Relaxed structures: Fm-3m Au(110) on Cmc21 BaMgF4(010)

2 cells of Au(110) on 1 of BaMgF4(010), with [001] along [100]; the film is strained by −0.1% and −0.9% in the plane and +0.8% along its normal. The learned potential PET-MAD placed the film on the substrate, for up to three pairs of terminations. DFT then relaxed up to 6 Å on each side of the interface, with the rest of the substrate held and the rest of the film rigid, and the same atoms of each slab alone.

The slab of Cmc21 BaMgF4(010) alone (6 Ba, 24 F and 6 Mg atoms), relaxed in r2SCAN+rVV10:
36
Lattice="4.1085 0 0 0 5.7646 0 0 0 33.6" pbc="T T F"
F 2.054 4.315 6.881
F 2.054 1.431 7.257
Ba 4.106 2.891 7.745
Mg 2.055 5.606 8.322
F 0 5.572 8.493
F 2.054 3.886 9.403
F 2.054 0.961 9.955
F 0.001 2.664 10.784
Mg 2.055 2.69 10.926
Ba 0 5.752 11.754
F 2.054 4.199 12.113
F 2.054 1.515 12.481
F 0 4.397 14.003
F 0 1.317 14.371
Ba 2.054 2.869 14.729
Mg 0 5.569 15.556
F 2.054 5.54 15.68
F 0 3.819 16.485
F 0 0.937 17.12
F 2.054 2.657 17.926
Mg 0 2.687 18.05
Ba 2.054 5.752 18.876
F 0 4.199 19.235
F 0 1.515 19.603
F 2.054 4.397 21.125
F 2.054 1.317 21.493
Ba 0 2.861 21.878
Mg 2.054 5.573 22.677
F 0 5.545 22.829
F 2.054 3.848 23.654
F 2.054 1.014 24.193
F 4.108 2.694 25.105
Mg 2.054 2.718 25.287
Ba 4.108 0.004 25.856
F 2.054 4.306 26.35
F 2.054 1.417 26.714

The strained slab of Fm-3m Au(110) alone (16 Au atoms), relaxed in r2SCAN+rVV10:
16
Lattice="4.1085 0 0 0 5.7646 0 0 0 24" pbc="T T F"
Au 2.499 1.511 6.963
Au 2.499 4.393 6.963
Au 0.443 0.069 8.244
Au 0.443 2.952 8.244
Au 2.496 1.51 9.825
Au 2.496 4.392 9.825
Au 0.442 0.069 11.252
Au 0.442 2.951 11.252
Au 2.496 1.51 12.748
Au 2.496 4.392 12.748
Au 0.44 0.069 14.175
Au 0.44 2.952 14.175
Au 2.496 1.508 15.761
Au 2.496 4.39 15.761
Au 0.444 0.066 17.037
Au 0.444 2.948 17.037
